Relaxed structures from a DFT study of Sn at the Σ9 (114)[1-10] symmetric tilt grain boundary in bcc Mo

They can include metastable forms and reference structures, such as a clean host or a free molecule. Learned potentials proposed many of the starting structures, and made any amorphous part.

A slab (143 Mo and 1 Sn atoms), relaxed in r2SCAN with the first 20 atoms held:
144
Lattice="8.9117 0 0 0 9.4523 0 0 0 38.85" pbc="T T F"
Mo 3.34 0.533 18.124
Mo 7.796 0.533 18.124
Mo 1.112 5.259 18.124
Mo 5.568 5.259 18.124
Mo 3.34 3.082 18.81
Mo 7.796 3.082 18.81
Mo 1.112 7.808 18.81
Mo 5.568 7.808 18.81
Mo 1.112 3.729 20.151
Mo 5.568 3.729 20.151
Mo 3.34 8.455 20.151
Mo 7.796 8.455 20.151
Mo 1.112 1.107 20.379
Mo 5.568 1.107 20.379
Mo 3.34 5.833 20.379
Mo 7.796 5.833 20.379
Mo 3.34 3.213 21.536
Mo 7.796 3.213 21.536
Mo 1.112 7.939 21.536
Mo 5.568 7.939 21.536
Mo 1.111 1.05 6.496
Mo 5.567 1.05 6.496
Mo 3.339 5.777 6.496
Mo 7.795 5.777 6.497
Mo 1.11 3.509 7.136
Mo 5.566 3.509 7.136
Mo 3.338 8.235 7.136
Mo 7.793 8.235 7.136
Mo 3.338 1.496 7.759
Mo 7.794 1.496 7.759
Mo 1.11 6.222 7.759
Mo 5.566 6.222 7.759
Mo 3.339 4.137 8.453
Mo 7.795 4.137 8.453
Mo 1.111 8.863 8.454
Mo 5.567 8.863 8.454
Mo 1.111 2.076 9.286
Mo 5.567 2.076 9.286
Mo 3.339 6.802 9.287
Mo 7.795 6.802 9.287
Mo 1.11 4.683 10.005
Mo 5.566 4.683 10.005
Mo 3.338 9.409 10.005
Mo 7.794 9.409 10.005
Mo 3.339 2.57 10.749
Mo 7.795 2.57 10.749
Mo 1.111 7.296 10.749
Mo 5.567 7.296 10.749
Mo 1.111 0.456 11.473
Mo 5.567 0.455 11.473
Mo 3.339 5.182 11.473
Mo 7.795 5.182 11.473
Mo 1.111 3.089 12.248
Mo 5.567 3.089 12.248
Mo 3.339 7.815 12.248
Mo 7.795 7.815 12.248
Mo 3.339 0.99 12.961
Mo 7.795 0.99 12.961
Mo 1.111 5.717 12.961
Mo 5.567 5.717 12.961
Mo 3.339 3.628 13.724
Mo 7.795 3.628 13.724
Mo 1.111 8.354 13.724
Mo 5.567 8.354 13.724
Mo 1.112 1.517 14.447
Mo 5.567 1.517 14.447
Mo 3.34 6.243 14.447
Mo 7.795 6.243 14.447
Mo 1.112 4.141 15.204
Mo 5.568 4.141 15.204
Mo 3.34 8.867 15.204
Mo 7.796 8.867 15.204
Mo 3.341 2.019 15.926
Mo 7.796 2.019 15.926
Mo 1.112 6.746 15.926
Mo 5.569 6.746 15.926
Mo 3.341 4.676 16.702
Mo 7.797 4.676 16.703
Mo 1.113 9.402 16.703
Mo 5.569 9.402 16.703
Mo 1.113 2.556 17.425
Mo 5.569 2.556 17.425
Mo 3.341 7.282 17.423
Mo 7.797 7.282 17.424
Mo 3.339 0.649 22.168
Mo 7.795 0.649 22.166
Mo 1.112 5.374 22.163
Mo 5.567 5.374 22.163
Mo 1.112 2.688 22.933
Mo 5.568 2.687 22.933
Mo 3.34 7.411 22.924
Mo 7.796 7.411 22.931
Mo 1.113 0.085 23.628
Mo 5.566 0.085 23.627
Mo 3.34 4.81 23.639
Mo 7.795 4.811 23.635
Mo 3.338 2.159 24.421
Mo 7.794 2.155 24.423
Mo 1.109 6.882 24.421
Mo 5.567 6.882 24.421
Mo 1.109 4.278 25.129
Mo 5.568 4.278 25.13
Mo 3.338 9.007 25.137
Mo 7.794 9.008 25.132
Mo 1.108 1.652 25.885
Mo 5.568 1.652 25.885
Mo 3.338 6.372 25.87
Mo 7.793 6.377 25.884
Mo 3.338 3.747 26.622
Mo 7.794 3.76 26.606
Mo 1.112 8.488 26.596
Mo 5.563 8.488 26.596
Mo 3.337 1.12 27.384
Mo 7.792 1.12 27.395
Mo 1.112 5.844 27.387
Mo 5.563 5.844 27.387
Mo 1.118 3.233 28.103
Mo 5.555 3.233 28.105
Mo 3.336 7.957 28.096
Mo 7.792 7.957 28.109
Mo 1.1 0.634 28.845
Mo 5.571 0.633 28.844
Mo 3.336 5.36 28.841
Mo 7.791 5.346 28.852
Mo 3.337 2.725 29.64
Mo 7.793 2.749 29.561
Mo 1.103 7.465 29.558
Mo 5.569 7.466 29.558
Mo 3.336 0.018 30.308
Mo 7.792 0.061 30.421
Mo 1.115 4.823 30.397
Mo 5.559 4.822 30.397
Mo 1.036 2.173 31.076
Mo 5.635 2.173 31.076
Mo 3.336 6.871 31.087
Mo 7.792 6.922 31.109
Mo 3.334 4.228 31.669
Mo 7.791 4.216 31.712
Mo 1.153 8.912 31.716
Mo 5.521 8.912 31.715
Mo 7.791 1.747 32.355
Mo 1.117 6.466 32.357
Mo 5.559 6.468 32.356
Sn 3.335 1.527 32.686

A slab (144 Mo and 1 Sn atoms), relaxed in r2SCAN with the first 20 atoms held:
145
Lattice="8.9117 0 0 0 9.4523 0 0 0 38.85" pbc="T T F"
Mo 3.34 0.533 18.124
Mo 7.796 0.533 18.124
Mo 1.112 5.259 18.124
Mo 5.568 5.259 18.124
Mo 3.34 3.082 18.81
Mo 7.796 3.082 18.81
Mo 1.112 7.808 18.81
Mo 5.568 7.808 18.81
Mo 1.112 3.729 20.151
Mo 5.568 3.729 20.151
Mo 3.34 8.455 20.151
Mo 7.796 8.455 20.151
Mo 1.112 1.107 20.379
Mo 5.568 1.107 20.379
Mo 3.34 5.833 20.379
Mo 7.796 5.833 20.379
Mo 3.34 3.213 21.536
Mo 7.796 3.213 21.536
Mo 1.112 7.939 21.536
Mo 5.568 7.939 21.536
Mo 1.111 1.051 6.497
Mo 5.566 1.051 6.497
Mo 3.338 5.777 6.497
Mo 7.794 5.777 6.497
Mo 1.109 3.509 7.136
Mo 5.565 3.51 7.136
Mo 3.337 8.236 7.136
Mo 7.793 8.236 7.136
Mo 3.337 1.496 7.759
Mo 7.793 1.496 7.759
Mo 1.109 6.223 7.759
Mo 5.565 6.223 7.759
Mo 3.338 4.137 8.454
Mo 7.794 4.137 8.454
Mo 1.11 8.863 8.454
Mo 5.566 8.863 8.454
Mo 1.11 2.076 9.287
Mo 5.566 2.076 9.287
Mo 3.338 6.802 9.287
Mo 7.794 6.802 9.287
Mo 1.109 4.683 10.005
Mo 5.565 4.683 10.005
Mo 3.337 9.409 10.005
Mo 7.793 9.409 10.005
Mo 3.338 2.57 10.749
Mo 7.794 2.57 10.749
Mo 1.11 7.296 10.75
Mo 5.566 7.296 10.75
Mo 1.111 0.456 11.473
Mo 5.566 0.456 11.473
Mo 3.338 5.182 11.473
Mo 7.794 5.182 11.473
Mo 1.111 3.089 12.248
Mo 5.567 3.089 12.248
Mo 3.339 7.815 12.248
Mo 7.795 7.815 12.248
Mo 3.338 0.99 12.961
Mo 7.794 0.99 12.961
Mo 1.11 5.717 12.961
Mo 5.566 5.717 12.961
Mo 3.339 3.628 13.724
Mo 7.795 3.628 13.724
Mo 1.111 8.354 13.724
Mo 5.567 8.354 13.724
Mo 1.111 1.517 14.447
Mo 5.567 1.517 14.447
Mo 3.339 6.243 14.447
Mo 7.795 6.243 14.447
Mo 1.112 4.141 15.204
Mo 5.568 4.141 15.204
Mo 3.34 8.867 15.204
Mo 7.796 8.867 15.204
Mo 3.34 2.019 15.926
Mo 7.796 2.019 15.926
Mo 1.112 6.745 15.926
Mo 5.568 6.746 15.926
Mo 3.341 4.676 16.703
Mo 7.797 4.676 16.702
Mo 1.113 9.402 16.703
Mo 5.569 9.402 16.703
Mo 1.113 2.556 17.424
Mo 5.569 2.556 17.424
Mo 3.341 7.282 17.424
Mo 7.797 7.282 17.424
Mo 3.339 0.648 22.165
Mo 7.795 0.648 22.165
Mo 1.111 5.374 22.168
Mo 5.567 5.375 22.168
Mo 1.112 2.685 22.931
Mo 5.567 2.686 22.933
Mo 3.34 7.413 22.933
Mo 7.795 7.413 22.933
Mo 1.111 0.085 23.628
Mo 5.567 0.085 23.63
Mo 3.339 4.814 23.629
Mo 7.795 4.814 23.629
Mo 3.337 2.158 24.425
Mo 7.792 2.158 24.425
Mo 1.109 6.885 24.424
Mo 5.565 6.886 24.422
Mo 1.109 4.282 25.131
Mo 5.564 4.28 25.133
Mo 3.337 9.009 25.134
Mo 7.793 9.008 25.134
Mo 1.108 1.655 25.885
Mo 5.564 1.652 25.89
Mo 3.336 6.375 25.883
Mo 7.792 6.375 25.883
Mo 3.335 3.762 26.594
Mo 7.792 3.762 26.594
Mo 1.108 8.484 26.597
Mo 5.564 8.486 26.599
Mo 3.339 1.117 27.392
Mo 7.787 1.117 27.392
Mo 1.107 5.84 27.395
Mo 5.563 5.846 27.383
Mo 1.106 3.228 28.102
Mo 5.561 3.23 28.114
Mo 3.336 7.965 28.108
Mo 7.788 7.966 28.108
Mo 1.105 0.619 28.83
Mo 3.335 5.344 28.849
Mo 7.787 5.344 28.849
Mo 5.561 0.619 28.862
Mo 3.34 2.736 29.555
Mo 7.783 2.736 29.555
Mo 1.105 7.479 29.584
Mo 5.561 7.467 29.569
Mo 3.343 0.067 30.407
Mo 7.778 0.067 30.408
Mo 1.105 4.807 30.404
Mo 5.56 4.818 30.372
Mo 1.105 2.113 31.048
Mo 5.56 2.167 31.125
Mo 3.343 6.888 31.085
Mo 7.777 6.887 31.085
Mo 3.343 4.227 31.747
Mo 7.777 4.226 31.746
Mo 1.104 8.921 31.683
Mo 5.559 8.914 31.718
Mo 3.326 1.779 32.391
Mo 7.794 1.779 32.391
Mo 1.104 6.36 32.362
Mo 5.561 6.389 32.36
Sn 1.104 3.652 33.446

A slab (143 Mo and 1 Sn atoms), relaxed in r2SCAN with the first 20 atoms held:
144
Lattice="8.9117 0 0 0 9.4523 0 0 0 38.85" pbc="T T F"
Mo 3.34 0.533 18.124
Mo 7.796 0.533 18.124
Mo 1.112 5.259 18.124
Mo 5.568 5.259 18.124
Mo 3.34 3.082 18.81
Mo 7.796 3.082 18.81
Mo 1.112 7.808 18.81
Mo 5.568 7.808 18.81
Mo 1.112 3.729 20.151
Mo 5.568 3.729 20.151
Mo 3.34 8.455 20.151
Mo 7.796 8.455 20.151
Mo 1.112 1.107 20.379
Mo 5.568 1.107 20.379
Mo 3.34 5.833 20.379
Mo 7.796 5.833 20.379
Mo 3.34 3.213 21.536
Mo 7.796 3.213 21.536
Mo 1.112 7.939 21.536
Mo 5.568 7.939 21.536
Mo 1.112 0.649 6.493
Mo 5.566 1.018 6.506
Mo 3.338 5.797 6.51
Mo 7.794 5.797 6.51
Sn 1.11 3.516 6.66
Mo 5.566 3.472 7.144
Mo 3.337 8.273 7.122
Mo 7.793 8.272 7.125
Mo 5.564 6.255 7.725
Mo 3.292 1.496 7.752
Mo 7.839 1.495 7.752
Mo 1.11 6.265 7.781
Mo 3.37 4.173 8.481
Mo 7.761 4.173 8.48
Mo 1.11 8.835 8.539
Mo 5.565 8.888 8.465
Mo 1.11 2.074 9.273
Mo 5.566 2.082 9.268
Mo 3.34 6.803 9.3
Mo 7.79 6.804 9.299
Mo 1.109 4.656 9.963
Mo 5.565 4.687 10.002
Mo 3.347 9.426 10
Mo 7.783 9.425 10
Mo 5.566 7.3 10.745
Mo 3.339 2.577 10.752
Mo 7.792 2.577 10.752
Mo 1.111 7.293 10.767
Mo 1.11 0.464 11.48
Mo 5.566 0.463 11.48
Mo 3.336 5.184 11.478
Mo 7.797 5.185 11.478
Mo 1.11 3.091 12.247
Mo 5.567 3.094 12.233
Mo 3.338 7.821 12.257
Mo 7.795 7.821 12.256
Mo 1.11 5.715 12.942
Mo 3.339 0.998 12.959
Mo 7.793 0.997 12.96
Mo 5.566 5.719 12.954
Mo 3.337 3.632 13.726
Mo 7.797 3.632 13.726
Mo 1.111 8.354 13.735
Mo 5.567 8.358 13.725
Mo 1.111 1.52 14.446
Mo 5.567 1.52 14.45
Mo 3.341 6.245 14.451
Mo 7.794 6.245 14.452
Mo 1.112 4.143 15.204
Mo 5.568 4.14 15.203
Mo 3.34 8.87 15.208
Mo 7.795 8.87 15.208
Mo 3.339 2.02 15.926
Mo 7.797 2.02 15.927
Mo 1.112 6.746 15.919
Mo 5.569 6.746 15.924
Mo 3.341 4.678 16.704
Mo 7.796 4.678 16.705
Mo 1.113 9.403 16.707
Mo 5.568 9.402 16.703
Mo 1.113 2.557 17.423
Mo 5.569 2.555 17.426
Mo 3.341 7.283 17.426
Mo 7.797 7.282 17.426
Mo 3.34 0.647 22.167
Mo 7.796 0.647 22.167
Mo 1.112 5.373 22.167
Mo 5.568 5.373 22.168
Mo 1.113 2.684 22.931
Mo 5.569 2.684 22.931
Mo 3.341 7.41 22.932
Mo 7.797 7.41 22.932
Mo 1.112 0.084 23.63
Mo 5.568 0.084 23.63
Mo 3.34 4.81 23.63
Mo 7.796 4.81 23.63
Mo 3.339 2.155 24.423
Mo 7.795 2.155 24.424
Mo 1.111 6.881 24.423
Mo 5.567 6.881 24.423
Mo 1.111 4.278 25.135
Mo 5.567 4.278 25.135
Mo 3.339 9.004 25.135
Mo 7.795 9.004 25.135
Mo 1.111 1.647 25.885
Mo 5.567 1.646 25.885
Mo 3.339 6.372 25.885
Mo 7.794 6.372 25.885
Mo 3.339 3.756 26.596
Mo 7.795 3.756 26.596
Mo 1.111 8.482 26.596
Mo 5.567 8.482 26.596
Mo 3.338 1.113 27.388
Mo 7.794 1.113 27.388
Mo 1.11 5.84 27.388
Mo 5.566 5.84 27.388
Mo 1.11 3.23 28.105
Mo 5.566 3.229 28.105
Mo 3.338 7.956 28.105
Mo 7.794 7.956 28.105
Mo 1.109 0.617 28.847
Mo 5.565 0.617 28.847
Mo 3.337 5.343 28.848
Mo 7.793 5.343 28.848
Mo 3.338 2.735 29.562
Mo 7.794 2.735 29.562
Mo 1.11 7.462 29.562
Mo 5.566 7.462 29.562
Mo 3.338 0.069 30.402
Mo 7.794 0.069 30.402
Mo 1.11 4.796 30.402
Mo 5.566 4.796 30.401
Mo 1.11 2.155 31.094
Mo 5.566 2.155 31.094
Mo 3.338 6.881 31.094
Mo 7.794 6.881 31.094
Mo 3.337 4.172 31.713
Mo 7.793 4.172 31.713
Mo 1.109 8.899 31.713
Mo 5.565 8.899 31.713
Mo 3.338 1.714 32.356
Mo 7.794 1.714 32.356
Mo 1.11 6.44 32.356
Mo 5.566 6.44 32.356
